Relaxed structures from a DFT study of Al on Ta's site in a stack of monoclinic HfO2(001) between TaN(001) electrodes

They can include metastable forms and reference structures, such as a clean host or a free molecule. Learned potentials proposed many of the starting structures, and made any amorphous part.

A periodic cell (AlHf60N65O120Ta64), relaxed in r2SCAN:
310
Lattice="11.465 0 0 0.1213 11.555 0 -0.4724 -0.1275 27.6599" pbc="T T T"
Ta 8.768 2.439 0.019
Ta 5.284 8.296 0.022
Ta 2.751 10.241 0.007
N 9.159 11.477 0.047
Ta 11.158 0.13 0.081
Ta 1.758 3.021 0.084
Ta 5.863 3.832 0.093
Ta 10.299 4.719 0.13
N 0.981 5.192 0.125
Ta 7.683 6.719 0.09
Ta 0.891 7.508 0.114
Ta 9.435 9.169 0.133
N 8.097 4.473 0.177
Ta 3.07 5.868 0.182
N 3.072 8.045 0.172
Ta 6.194 1.658 1.96
Ta 10.651 2.728 2.043
Ta 4.576 10.762 1.977
N 11.346 0.556 2.121
Ta 2.125 0.793 2.055
N 8.417 2.054 2.139
Ta 3.566 3.759 2.135
Ta 5.777 6.417 2.054
Ta 9.966 7.302 2.077
Ta 0.164 9.781 2.147
N 6.878 11.083 2.135
Ta 9.193 0.009 2.179
N 4.092 1.494 2.246
N 1.429 3.021 2.202
N 5.983 3.994 2.208
N 10.399 5.005 2.242
Ta 1.161 5.312 2.244
N 3.831 5.882 2.213
Ta 2.751 7.769 2.216
N 5.024 8.561 2.17
Ta 7.285 8.812 2.194
N 2.392 10.088 2.192
N 7.959 6.615 2.251
N 0.595 7.565 2.311
N 9.388 9.441 2.313
Ta 8.221 4.261 2.353
N 6.359 1.734 4.223
N 4.629 10.624 4.173
Ta 11.078 0.34 4.275
N 1.849 0.912 4.292
Ta 8.529 2.224 4.331
N 3.836 3.603 4.309
Ta 6.176 3.889 4.346
Ta 10.156 4.579 4.301
N 8.037 4.991 4.334
N 0.923 5.097 4.34
Ta 3.196 5.754 4.269
N 9.973 7.245 4.325
Ta 5.255 8.406 4.324
N 7.409 9.2 4.319
N 0.448 9.673 4.308
N 8.815 0.049 4.387
Ta 4.153 1.32 4.409
N 10.793 2.571 4.355
Ta 1.724 3.029 4.36
N 5.533 6.232 4.354
Ta 7.66 6.983 4.381
N 2.968 8.04 4.4
Ta 9.707 9.529 4.396
Ta 2.545 10.421 4.39
Ta 0.818 7.382 4.496
Ta 6.681 11.141 4.468
Ta 8.187 4.249 6.29
N 10.339 4.926 6.407
Ta 1.201 5.325 6.435
N 3.43 5.627 6.433
N 4.886 8.57 6.407
Ta 7.146 8.795 6.44
Ta 0.113 10.093 6.449
Ta 4.692 10.816 6.424
N 11.284 0.727 6.489
Ta 2.19 0.988 6.51
N 8.406 2.053 6.499
N 1.492 3.142 6.462
Ta 3.823 3.34 6.521
N 5.968 4.06 6.502
N 7.884 6.664 6.482
Ta 10.278 7.043 6.468
N 0.667 8.095 6.549
N 9.468 9.211 6.471
N 2.446 10.299 6.543
Ta 9.088 -0.027 6.597
Ta 6.165 1.781 6.557
Ta 5.601 6.34 6.606
Ta 2.795 7.812 6.61
N 6.993 11.111 6.574
Ta 10.576 2.725 6.652
N 4.178 1.234 7.351
N 8.078 4.489 8.497
Ta 0.706 7.193 8.514
Ta 5.206 8.331 8.509
N 5.008 10.429 8.528
Ta 11.013 0.785 8.638
N 1.766 0.958 8.649
Ta 1.95 3.163 8.584
N 3.9 3.761 8.64
Ta 5.934 3.91 8.636
Ta 10.118 4.798 8.556
Ta 3.329 5.974 8.598
Ta 7.627 6.678 8.589
N 9.923 7.055 8.552
N 7.348 8.717 8.645
Ta 9.578 9.335 8.583
N 0.081 9.994 8.63
Ta 1.978 10.448 8.608
Ta 7.313 10.792 8.642
Ta 8.664 2.348 8.73
N 1.249 5.163 8.663
N 6.398 1.784 8.849
N 2.726 8.29 8.813
N 9.017 0.195 8.854
N 10.905 2.885 8.852
Al 4.819 0.676 8.989
N 5.543 6.118 8.955
O 4.248 0.188 10.635
O 10.2 5.082 10.551
O 5.199 8.243 10.622
O 9.574 8.828 10.644
O 2.471 3.037 10.686
O 6.339 4.147 10.743
O 0.486 7.376 10.653
O 1.71 10.225 10.666
O 6.94 10.755 10.669
O 0.006 1.291 10.759
O 3.234 6.197 10.765
Hf 2.308 8.175 10.844
O 7.718 6.656 10.862
Hf 10.524 3.116 11.075
Hf 5.793 6.162 11.143
Hf 10.011 6.927 11.483
Hf 5.163 10.012 11.574
Hf 3.387 1.607 11.678
Hf 7.212 2.568 11.724
Hf 8.48 10.026 11.76
Hf 2.549 4.69 11.95
Hf 0.511 11.324 11.94
O 5.221 2.16 12.221
O 0.58 4.328 12.246
O 9.955 11.225 12.2
O 3.404 9.093 12.293
O 9.195 2.772 12.663
O 4.499 4.98 12.747
O 2.171 0.458 12.802
O 6.753 9.618 12.9
O 7.537 0.67 13.022
O 9.758 5.473 13.117
O 5.687 7.153 13.074
O 9.059 8.368 13.165
O 0.874 9.688 13.188
O 2.978 2.953 13.261
O 4.656 10.936 13.41
O 6.925 3.656 13.462
O 2.229 6.007 13.512
O -0.06 1.163 13.61
Hf 0.185 5.54 13.945
Hf 9.392 0.913 13.982
Hf 4.94 3.271 14.04
Hf 2.763 10.106 14.01
Hf 7.23 7.883 14.116
Hf 4.094 6.499 14.33
Hf 10.924 8.743 14.311
Hf 8.656 4.272 14.359
Hf 6.397 11.258 14.427
Hf 1.613 1.898 14.504
O 9.906 10.588 14.71
O 7.743 6.067 14.811
O 3.289 8.352 14.819
O 5.457 1.518 14.913
O 0.77 3.71 14.864
O 0.382 7.157 15.342
O 2.603 0.228 15.403
O 9.497 2.539 15.359
O 4.987 4.879 15.376
O 7.252 9.51 15.402
O 7.962 0.49 15.672
O 10.284 5.081 15.671
O 5.76 7.421 15.705
O 1.239 9.686 15.674
O 3.428 2.797 15.764
O 9.781 8.45 16.108
O 7.52 3.903 16.197
O 3 6.19 16.169
O 5.268 10.84 16.182
O 0.658 1.601 16.319
Hf 11.193 3.415 16.648
Hf 6.629 5.71 16.637
Hf 2.086 8.003 16.579
Hf 8.985 10.331 16.583
Hf 4.296 1.125 16.674
Hf 8.012 2.128 17.049
Hf 10.349 6.714 17.008
Hf 5.803 9.061 17.041
Hf 1.28 11.303 17.034
Hf 3.458 4.438 17.071
O 10.718 11.073 17.34
O 8.354 6.373 17.444
O 3.806 8.7 17.445
O 6.034 1.736 17.535
O 1.468 4.085 17.484
O 0.778 7.003 17.949
O 3.021 0.08 18.019
O 9.907 2.376 18.025
O 5.359 4.7 18.036
O 7.689 9.321 17.957
O 1.531 9.457 18.236
O 8.327 0.238 18.258
O 10.65 4.832 18.29
O 6.102 7.156 18.34
O 3.778 2.556 18.388
O 9.985 7.693 18.839
O 5.43 10.139 18.847
O 0.773 0.777 18.942
O 7.659 3.175 18.895
O 3.094 5.489 18.873
Hf 10.231 0.498 19.22
Hf 3.425 9.769 19.208
Hf 5.657 2.843 19.337
Hf 1.077 5.16 19.276
Hf 7.991 7.42 19.254
Hf 0.264 8.428 19.595
Hf 7.158 10.83 19.609
Hf 2.476 1.581 19.73
Hf 9.411 3.823 19.689
Hf 4.828 6.122 19.715
O 10.608 10.132 19.834
O 8.492 5.628 20.12
O 3.988 7.973 20.085
O 6.226 1.114 20.223
O 1.58 3.411 20.192
O 1.193 6.799 20.539
O 7.998 9.125 20.497
O 3.529 11.439 20.608
O 10.299 2.139 20.667
O 5.727 4.459 20.693
O 1.962 9.362 20.756
O 8.729 0.107 20.856
O 11.002 4.73 20.905
O 6.543 6.991 21.02
O 4.207 2.448 21.073
O 3.652 5.767 21.508
O 10.684 8.106 21.499
O 6.112 10.544 21.481
O 1.506 1.308 21.558
O 8.292 3.445 21.627
Hf 9.713 9.86 21.742
Hf 2.765 7.62 21.785
Hf 0.437 3.058 21.94
Hf 7.413 5.251 21.921
Hf 5.128 0.814 22.034
Hf 2.133 10.972 22.136
Hf 6.457 8.74 22.168
O 0.046 10.814 22.17
Hf 8.736 1.573 22.271
Hf 10.85 6.282 22.436
Hf 4.23 4.128 22.505
O 4.531 8.177 22.758
O 8.905 6.009 23.006
O 8.32 8.91 22.987
O 6.849 1.373 23.074
O 2.264 3.416 23.058
O 1.505 6.679 23.198
O 3.998 11.2 23.207
O 5.932 5.056 23.3
O 2.293 9.114 23.254
O 10.461 2.009 23.356
O -0.009 4.499 23.385
O 9.188 11.287 23.424
O 4.555 2.239 23.722
Hf -0.381 -0.082 24.111
O 1.573 0.434 24.055
O 6.166 9.468 24.09
O 10.819 7.114 24.295
O 3.592 5.072 24.366
Hf 4.11 9.402 24.421
Hf 1.595 5.012 24.554
O -0.281 9.634 24.598
Hf 2.725 1.884 24.694
Hf 1.079 8.255 24.741
Hf 7.963 10.13 24.654
Hf 6.137 1.886 25.199
Hf 5.312 5.82 25.331
Hf 9.216 6.705 25.419
O 8.21 2.315 25.529
Hf 10.198 2.761 25.506
O 1.224 3.108 25.51
O 6.648 -0.1 25.578
O 7.223 6.421 25.581
O 4.576 7.782 25.561
O 5.722 3.831 25.727
O 9.869 4.765 25.676
O 8.877 8.791 25.712
O 2.433 9.568 25.65
O 10.527 0.668 25.803
O 1.48 6.534 25.907
N 6.077 1.701 27.437
N 4.378 10.465 27.367
N 1.52 0.68 27.525
N 5.023 5.929 27.517
N 9.513 6.857 27.549
Ta 3.808 1.198 27.55
N 10.531 2.491 27.568
N 3.326 3.468 27.603
N 6.832 8.834 27.607
N -0.126 9.566 27.59
Ta 6.323 11.127 27.646

A periodic cell (AlHf60N65O120Ta64), relaxed in r2SCAN:
310
Lattice="11.465 0 0 0.1213 11.555 0 -0.4724 -0.1275 27.6599" pbc="T T T"
Ta 11.379 0.135 0.049
Ta 8.801 2.369 0.026
N 3.822 3.568 0.005
Ta 7.611 6.799 0.046
Ta 5.286 8.237 0.014
N 7.35 9.023 0.036
Ta 2.56 10.22 0.034
Ta 6.713 11.227 0.011
Ta 1.718 3.275 0.096
Ta 5.939 3.806 0.084
Ta 10.23 4.713 0.132
N 0.955 5.248 0.147
Ta 0.973 7.434 0.129
Ta 9.73 9.361 0.099
N 9.3 11.531 0.078
N 8.087 4.446 0.154
Ta 3.164 5.759 0.231
N 3.087 7.954 0.236
Ta 6.186 1.708 1.955
Ta 10.68 2.713 2.033
Ta 5.795 6.428 2.032
Ta 9.957 7.352 2.036
Ta 0.308 9.745 2.028
N 11.376 0.551 2.105
N 8.431 2.064 2.149
N 6.921 11.124 2.137
Ta 9.241 0.054 2.227
Ta 2.116 0.714 2.181
N 1.447 3.04 2.202
Ta 3.594 3.728 2.206
N 5.972 4.019 2.203
N 10.347 5.006 2.219
N 7.955 6.637 2.173
N 5.129 8.56 2.189
Ta 7.358 8.829 2.216
N 2.503 9.998 2.169
Ta 4.638 10.78 2.168
N 4.088 1.481 2.268
Ta 8.198 4.244 2.329
Ta 1.141 5.315 2.305
N 3.871 5.85 2.263
N 0.597 7.566 2.301
Ta 2.765 7.705 2.275
N 9.486 9.496 2.279
N 6.335 1.848 4.191
N 0.448 9.664 4.222
Ta 11.122 0.397 4.308
N 1.89 1.046 4.343
Ta 8.52 2.231 4.338
N 10.769 2.571 4.347
Ta 1.712 3.274 4.346
N 3.926 3.528 4.347
Ta 6.192 3.961 4.34
Ta 10.097 4.543 4.276
N 8.047 5.027 4.318
N 0.632 5.156 4.338
Ta 7.773 7.034 4.324
N 9.991 7.34 4.298
N 7.452 9.275 4.271
Ta 2.5 10.418 4.307
Ta 3.367 5.785 4.388
N 5.596 6.252 4.354
N 3.016 8.042 4.401
Ta 5.344 8.426 4.379
Ta 9.752 9.62 4.381
N 4.635 10.506 4.378
Ta 6.701 11.269 4.358
N 8.812 0.076 4.462
Ta 4.202 1.262 4.477
Ta 0.785 7.35 4.466
Ta 8.181 4.272 6.31
Ta 6.228 1.66 6.449
N 10.298 4.919 6.37
Ta 1.04 5.208 6.429
Ta 7.25 8.824 6.351
Ta 0.297 10.113 6.4
Ta 2.028 0.84 6.531
N 8.395 2.116 6.506
N 1.358 3.037 6.477
Ta 3.531 3.778 6.472
N 5.944 4.024 6.504
N 3.801 5.917 6.526
N 8.028 6.731 6.451
Ta 10.186 7.013 6.456
Ta 2.725 7.782 6.51
N 0.617 8.056 6.505
N 5.021 8.496 6.495
N 9.547 9.406 6.499
N 2.538 10.099 6.48
N 6.877 11.054 6.499
N 11.11 0.696 6.554
Ta 5.813 6.338 6.624
Ta 4.571 10.828 6.56
Ta 8.924 0.054 6.721
Ta 10.559 2.74 6.676
N 4.081 1.509 6.823
N 8.192 4.461 8.531
Ta 10.239 4.941 8.549
Ta 3.04 5.786 8.534
Ta 0.616 7.237 8.491
N 4.897 10.438 8.498
N 1.7 0.991 8.635
Ta 1.671 3.173 8.628
N 3.805 3.742 8.561
Ta 6.152 4.258 8.622
Ta 7.702 6.661 8.642
N 9.912 7.188 8.553
Ta 5.402 8.365 8.552
N 7.386 8.885 8.561
Ta 9.542 9.545 8.608
N 0.107 9.951 8.565
Ta 2.071 10.477 8.563
Ta 6.951 11.163 8.637
Ta 10.958 0.598 8.684
N 6.381 1.806 8.662
Ta 8.592 2.135 8.742
N 2.675 8.129 8.715
Al 4.427 1.863 8.789
N 0.967 5.155 8.767
N 10.761 2.85 8.888
N 5.444 6.188 8.925
N 8.911 0.076 9.11
O 10.096 5.068 10.575
O 0.439 7.41 10.62
O 5.025 8.186 10.577
O 9.489 8.917 10.617
O 1.659 10.143 10.627
O -0.136 1.194 10.71
O 2.21 3.006 10.661
O 6.326 4.171 10.713
O 3.123 6.095 10.671
O 6.833 10.673 10.658
O 7.675 6.698 10.834
Hf 2.307 8.141 10.797
O 4.135 11.241 10.969
Hf 10.585 3.122 11.109
Hf 5.737 6.177 11.124
Hf 3.521 1.488 11.409
Hf 9.99 6.963 11.487
Hf 7.222 2.56 11.743
Hf 5.125 9.831 11.764
Hf 8.443 10.138 11.761
Hf 2.514 4.604 11.925
Hf 0.571 11.307 11.94
O 5.267 2.079 12.161
O 0.521 4.329 12.243
O 9.995 11.213 12.262
O 3.308 8.906 12.372
O 9.203 2.794 12.654
O 4.506 5.011 12.682
O 2.187 0.425 12.798
O 7.57 0.673 13.007
O 5.672 7.244 13.039
O 6.866 9.672 12.985
O 3.014 2.909 13.144
O 9.743 5.506 13.127
O 9.074 8.349 13.147
O 0.814 9.685 13.194
O 6.91 3.658 13.449
O 2.219 5.951 13.496
O -0.049 1.23 13.558
O 4.667 10.661 13.655
Hf 0.177 5.539 13.949
Hf 9.433 0.901 13.976
Hf 4.907 3.247 13.98
Hf 2.712 10.068 14.033
Hf 7.24 7.89 14.127
Hf 8.654 4.27 14.345
Hf 4.061 6.502 14.301
Hf 10.891 8.731 14.303
Hf 1.671 1.875 14.432
Hf 6.421 11.244 14.478
O 9.914 10.589 14.747
O 0.792 3.697 14.835
O 7.726 6.059 14.794
O 5.427 1.499 14.87
O 3.241 8.31 14.86
O 4.969 4.865 15.327
O 0.365 7.153 15.341
O 2.617 0.214 15.413
O 9.499 2.538 15.352
O 7.263 9.483 15.454
O 7.97 0.487 15.684
O 3.419 2.792 15.713
O 10.287 5.064 15.663
O 5.749 7.416 15.696
O 1.231 9.683 15.685
O 9.771 8.44 16.123
O 7.523 3.901 16.183
O 2.987 6.169 16.159
O 0.658 1.575 16.266
O 5.357 10.881 16.288
Hf 11.212 3.384 16.608
Hf 6.615 5.699 16.612
Hf 2.079 7.99 16.586
Hf 8.989 10.325 16.605
Hf 4.292 1.121 16.663
Hf 8.021 2.129 17.038
Hf 3.453 4.423 17.039
Hf 10.34 6.695 17.004
Hf 1.283 11.307 17.027
Hf 5.809 9.044 17.062
O 8.339 6.365 17.434
O 3.803 8.705 17.443
O 10.723 11.067 17.358
O 6.034 1.771 17.509
O 1.471 4.058 17.478
O 3.024 0.073 18.024
O 9.916 2.361 18.019
O 5.351 4.691 18.012
O 0.767 6.982 17.95
O 7.696 9.307 17.992
O 1.524 9.442 18.243
O 8.323 0.232 18.267
O 10.651 4.814 18.282
O 6.093 7.145 18.335
O 3.775 2.546 18.371
O 9.982 7.667 18.848
O 0.775 0.782 18.939
O 7.664 3.167 18.892
O 3.089 5.478 18.854
O 5.434 10.092 18.892
Hf 10.233 0.489 19.223
Hf 7.985 7.407 19.249
Hf 3.422 9.759 19.207
Hf 5.663 2.835 19.317
Hf 1.076 5.15 19.259
Hf 0.258 8.415 19.589
Hf 7.165 10.81 19.616
Hf 2.481 1.578 19.722
Hf 9.42 3.812 19.674
Hf 4.818 6.109 19.697
O 10.593 10.113 19.836
O 8.486 5.609 20.109
O 3.969 7.95 20.077
O 6.218 1.101 20.214
O 1.584 3.409 20.194
O 1.192 6.787 20.533
O 8.006 9.106 20.518
O 3.532 11.435 20.609
O 10.299 2.134 20.67
O 5.72 4.453 20.678
O 1.961 9.355 20.761
O 8.727 0.096 20.868
O 10.999 4.724 20.908
O 6.537 6.982 21.011
O 4.208 2.441 21.072
O 3.64 5.749 21.502
O 10.698 8.099 21.516
O 6.125 10.536 21.497
O 1.517 1.31 21.557
O 8.276 3.427 21.628
Hf 9.718 9.843 21.75
Hf 2.754 7.604 21.773
Hf 0.44 3.054 21.931
Hf 7.41 5.239 21.904
Hf 5.126 0.8 22.029
O 0.046 10.843 22.135
Hf 2.134 10.972 22.125
Hf 6.462 8.724 22.163
Hf 8.723 1.565 22.272
Hf 10.842 6.266 22.441
Hf 4.231 4.117 22.492
O 4.523 8.161 22.748
O 8.903 5.999 22.984
O 8.318 8.893 23.001
O 6.842 1.342 23.095
O 2.268 3.404 23.073
O 1.498 6.682 23.203
O 4.001 11.177 23.204
O 5.929 5.045 23.291
O 2.284 9.106 23.26
O 10.454 2.004 23.355
O -0.002 4.488 23.392
O 9.18 11.285 23.443
O 4.553 2.216 23.728
O 1.583 0.427 24.047
Hf -0.383 -0.067 24.075
O 6.152 9.451 24.086
O 10.819 7.094 24.316
O 3.597 5.071 24.362
Hf 4.102 9.377 24.396
O -0.294 9.628 24.502
Hf 1.605 5.018 24.558
Hf 2.731 1.88 24.691
Hf 1.066 8.265 24.731
Hf 7.952 10.117 24.651
Hf 6.126 1.842 25.221
Hf 5.315 5.801 25.32
Hf 9.22 6.716 25.448
O 8.236 2.251 25.541
Hf 10.212 2.762 25.496
O 1.246 3.126 25.531
O 7.219 6.443 25.564
O 4.57 7.777 25.561
O 6.747 11.391 25.634
O 5.739 3.803 25.707
O 9.851 4.759 25.677
O 8.915 8.831 25.726
O 2.431 9.551 25.695
O 10.689 0.703 25.804
O 1.495 6.55 25.903
N -0.019 9.406 27.379
N 6.115 1.665 27.451
N 5.014 5.866 27.501
N 9.471 6.872 27.549
Ta 3.824 1.234 27.586
N 10.555 2.533 27.558
N 4.265 10.478 27.62
N 1.579 0.75 27.655

A periodic cell (AlHf60N65O120Ta64), relaxed in r2SCAN:
310
Lattice="11.465 0 0 0.1213 11.555 0 -0.4724 -0.1275 27.6599" pbc="T T T"
Ta 8.684 2.339 0.038
N 0.971 5.084 0.035
Ta 5.091 8.526 0.049
N 0.348 9.859 0.034
Ta 2.678 10.323 0.008
Ta 11.079 0.314 0.112
Ta 1.781 3.121 0.078
Ta 5.949 3.814 0.144
Ta 10.192 4.702 0.124
Ta 7.732 6.857 0.096
Ta 0.869 7.242 0.119
Ta 9.634 9.286 0.079
N 8.064 4.462 0.166
Ta 3.135 5.778 0.197
N 2.941 7.999 0.239
Ta 4.623 10.757 1.94
Ta 6.187 1.783 1.973
Ta 10.629 2.745 2.038
Ta 5.789 6.466 2.096
Ta 10.035 7.305 2.075
Ta 7.172 8.825 2.08
N 6.894 11.143 2.071
Ta 9.31 11.506 2.134
N 11.341 0.609 2.185
Ta 2.14 0.845 2.178
N 4.129 1.474 2.243
N 8.43 2.024 2.18
N 1.407 3.085 2.166
Ta 3.606 3.749 2.184
N 10.331 5.045 2.207
Ta 1.082 5.36 2.188
N 3.844 5.875 2.223
N 7.976 6.692 2.248
N 4.915 8.551 2.209
N 9.349 9.384 2.216
Ta 0.145 9.863 2.204
N 2.406 10.166 2.155
N 5.959 4.078 2.262
Ta 8.187 4.268 2.345
N 0.689 7.735 2.29
Ta 2.821 7.722 2.298
N 4.647 10.666 4.128
N 7.479 9.178 4.244
Ta 11.18 0.397 4.325
N 1.841 1.109 4.316
N 6.329 1.732 4.344
Ta 8.522 2.229 4.327
N 10.727 2.592 4.338
Ta 1.739 3.353 4.273
Ta 6.182 3.873 4.34
Ta 10.091 4.604 4.288
N 7.986 5.014 4.329
N 0.633 5.184 4.277
Ta 3.332 5.762 4.319
N 10 7.265 4.29
Ta 9.749 9.482 4.297
N 0.479 9.694 4.341
Ta 2.528 10.475 4.305
N 8.913 0.055 4.368
N 3.908 3.543 4.354
N 5.546 6.293 4.369
Ta 7.648 7.013 4.391
N 2.997 8.114 4.436
Ta 5.26 8.511 4.363
Ta 6.763 11.098 4.45
Ta 4.134 1.269 4.469
Ta 0.865 7.384 4.47
Ta 8.16 4.279 6.298
Ta 1.305 5.31 6.347
Ta 2.223 1.06 6.436
N 1.46 3.154 6.412
N 10.304 4.955 6.388
Ta 10.318 7.081 6.447
N 4.924 8.609 6.444
Ta 7.241 8.851 6.445
N 9.543 9.222 6.436
Ta 4.814 10.81 6.413
N 11.324 0.775 6.508
N 8.519 2.069 6.513
Ta 3.838 3.434 6.546
N 5.943 4.157 6.489
N 3.526 5.715 6.478
N 7.912 6.685 6.47
N 0.719 8.121 6.526
Ta 0.184 10.124 6.451
N 2.533 10.378 6.533
Ta 9.19 -0.024 6.566
Ta 10.601 2.771 6.625
Ta 5.641 6.43 6.606
Ta 2.828 7.869 6.615
N 7.09 11.156 6.562
Ta 6.358 1.934 6.712
N 4.351 1.341 6.756
Ta 2.012 3.201 8.549
N 8.123 4.527 8.518
Ta 10.163 4.853 8.533
N 9.945 7.076 8.528
Ta 0.744 7.197 8.481
Ta 5.251 8.382 8.513
N 5.095 10.535 8.492
Ta 11.094 0.823 8.628
N 1.893 1.015 8.633
N 1.276 5.187 8.604
Ta 3.338 6.025 8.609
Ta 7.669 6.688 8.582
Ta 9.69 9.286 8.629
N 0.133 10.031 8.64
Ta 2.043 10.516 8.604
Ta 7.469 10.742 8.579
Ta 8.678 2.377 8.748
N 3.95 3.807 8.661
Ta 5.997 3.94 8.656
N 7.387 8.697 8.663
N 9.073 0.299 8.802
N 10.886 2.919 8.842
N 2.768 8.346 8.802
N 6.38 1.866 9.047
N 5.56 6.177 8.95
Al 5.32 0.416 9.558
O 10.22 5.093 10.537
O 0.482 7.36 10.614
O 5.244 8.259 10.623
O 6.798 10.978 10.582
O 2.438 3.115 10.656
O 9.676 8.811 10.669
O 1.702 10.247 10.678
O 4.153 0.023 10.814
O 0.062 1.326 10.759
O 6.369 4.205 10.772
O 3.237 6.237 10.776
Hf 2.265 8.202 10.812
O 7.746 6.687 10.892
Hf 10.554 3.148 11.099
Hf 5.818 6.197 11.14
Hf 10.02 6.921 11.516
Hf 3.304 1.633 11.619
Hf 8.46 10.099 11.558
Hf 7.2 2.568 11.661
Hf 5.105 9.894 11.737
Hf 0.498 11.326 11.942
Hf 2.555 4.73 11.951
O 5.164 2.151 12.132
O 9.921 11.243 12.147
O 0.58 4.338 12.246
O 3.348 9.032 12.326
O 9.193 2.772 12.637
O 2.185 0.445 12.823
O 4.505 4.996 12.754
O 6.852 9.645 12.818
O 7.511 0.702 13.019
O 9.758 5.446 13.124
O 5.661 7.226 13.064
O 2.956 2.939 13.222
O 9.087 8.323 13.153
O 0.828 9.693 13.192
O 6.905 3.606 13.455
O -0.069 1.151 13.599
O 2.229 5.976 13.554
O 4.663 10.737 13.584
Hf 9.376 0.901 13.961
Hf 4.928 3.25 14.003
Hf 0.182 5.522 13.965
Hf 7.262 7.883 14.081
Hf 2.702 10.071 14.059
Hf 8.634 4.249 14.346
Hf 4.1 6.49 14.349
Hf 10.887 8.719 14.3
Hf 6.425 11.256 14.44
Hf 1.616 1.875 14.509
O 9.894 10.581 14.7
O 7.715 6.05 14.784
O 3.249 8.316 14.84
O 5.412 1.487 14.878
O 0.752 3.677 14.857
O 9.482 2.519 15.345
O 2.594 0.195 15.426
O 4.975 4.84 15.371
O 0.361 7.14 15.353
O 7.242 9.484 15.376
O 7.954 0.476 15.674
O 3.399 2.771 15.749
O 10.271 5.058 15.676
O 5.746 7.399 15.701
O 1.223 9.665 15.69
O 9.76 8.43 16.103
O 7.519 3.892 16.195
O 3.005 6.169 16.193
O 0.644 1.572 16.316
O 5.331 10.858 16.252
Hf 11.179 3.389 16.645
Hf 6.613 5.692 16.63
Hf 2.071 7.974 16.596
Hf 8.977 10.312 16.579
Hf 4.284 1.103 16.677
Hf 8.002 2.116 17.048
Hf 10.335 6.692 17.01
Hf 5.792 9.039 17.04
Hf 3.448 4.405 17.07
Hf 1.269 11.283 17.052
O 10.704 11.043 17.346
O 8.34 6.352 17.438
O 3.792 8.692 17.444
O 6.021 1.75 17.517
O 1.453 4.063 17.478
O 7.678 9.3 17.947
O 3.015 0.056 18.034
O 9.897 2.35 18.023
O 5.349 4.678 18.037
O 0.764 6.971 17.962
O 8.31 0.216 18.257
O 10.637 4.805 18.297
O 6.089 7.13 18.342
O 1.516 9.427 18.252
O 3.763 2.529 18.388
O 9.97 7.673 18.837
O 0.759 0.747 18.948
O 7.65 3.149 18.902
O 3.081 5.448 18.884
O 5.419 10.082 18.876
Hf 10.213 0.469 19.223
Hf 3.414 9.735 19.223
Hf 5.646 2.82 19.338
Hf 1.067 5.122 19.28
Hf 7.977 7.391 19.254
Hf 0.248 8.395 19.606
Hf 7.143 10.8 19.608
Hf 2.47 1.544 19.74
Hf 9.401 3.796 19.695
Hf 4.817 6.09 19.721
O 10.596 10.104 19.842
O 8.489 5.605 20.128
O 3.965 7.935 20.089
O 6.204 1.082 20.214
O 1.557 3.366 20.187
O 7.98 9.095 20.494
O 1.163 6.757 20.557
O 3.51 11.397 20.624
O 10.282 2.104 20.666
O 5.723 4.428 20.703
O 1.944 9.319 20.777
O 8.71 0.072 20.858
O 10.994 4.691 20.92
O 6.529 6.959 21.023
O 4.196 2.416 21.076
O 3.65 5.739 21.514
O 10.654 8.067 21.503
O 6.102 10.519 21.497
O 1.485 1.264 21.565
O 8.283 3.418 21.639
Hf 9.681 9.82 21.74
Hf 2.753 7.585 21.803
Hf 0.426 3.014 21.946
Hf 7.412 5.228 21.935
Hf 5.117 0.786 22.044
Hf 6.421 8.705 22.17
O 0.02 10.758 22.19
Hf 2.107 10.931 22.153
Hf 8.713 1.537 22.271
Hf 10.876 6.247 22.432
Hf 4.244 4.106 22.516
O 4.502 8.159 22.769
O 2.263 3.397 23.035
O 8.91 5.984 23.028
O 8.289 8.859 22.987
O 6.839 1.33 23.074
O 1.493 6.623 23.195
O 3.969 11.196 23.232
O 5.941 5.045 23.315
O 2.276 9.072 23.292
O 10.432 1.971 23.358
O -0.037 4.442 23.41
O 9.168 11.234 23.43
O 4.557 2.212 23.734
O 1.538 0.376 24.061
O 6.134 9.404 24.1
Hf -0.284 11.399 24.132
O 10.83 7.072 24.3
O 3.609 5.053 24.356
Hf 1.612 4.933 24.532
Hf 4.077 9.39 24.454
Hf 7.928 10.086 24.647
Hf 2.738 1.801 24.685
O -0.26 9.584 24.664
Hf 1.081 8.18 24.796
Hf 6.111 1.855 25.251
Hf 9.179 6.681 25.347
Hf 5.286 5.811 25.383
O 8.181 2.275 25.539
Hf 10.152 2.744 25.456
O 1.264 3.056 25.503
O 7.181 6.46 25.568
O 4.492 7.777 25.602
O 6.72 11.394 25.576
O 5.686 3.816 25.749
O 9.765 4.728 25.664
O 8.926 8.784 25.689
O 2.371 9.546 25.699
O 10.527 0.687 25.789
O 1.534 6.426 25.903
N 4.37 10.542 27.258
N 6.018 1.592 27.445
Ta 3.76 1.142 27.529
N 10.463 2.543 27.53
N 9.539 6.844 27.493
N 6.891 8.773 27.483
N 1.476 0.739 27.632
N 3.371 3.451 27.65
N 5.093 6.042 27.599
Ta 6.455 10.799 27.615
N 8.613 11.385 27.644
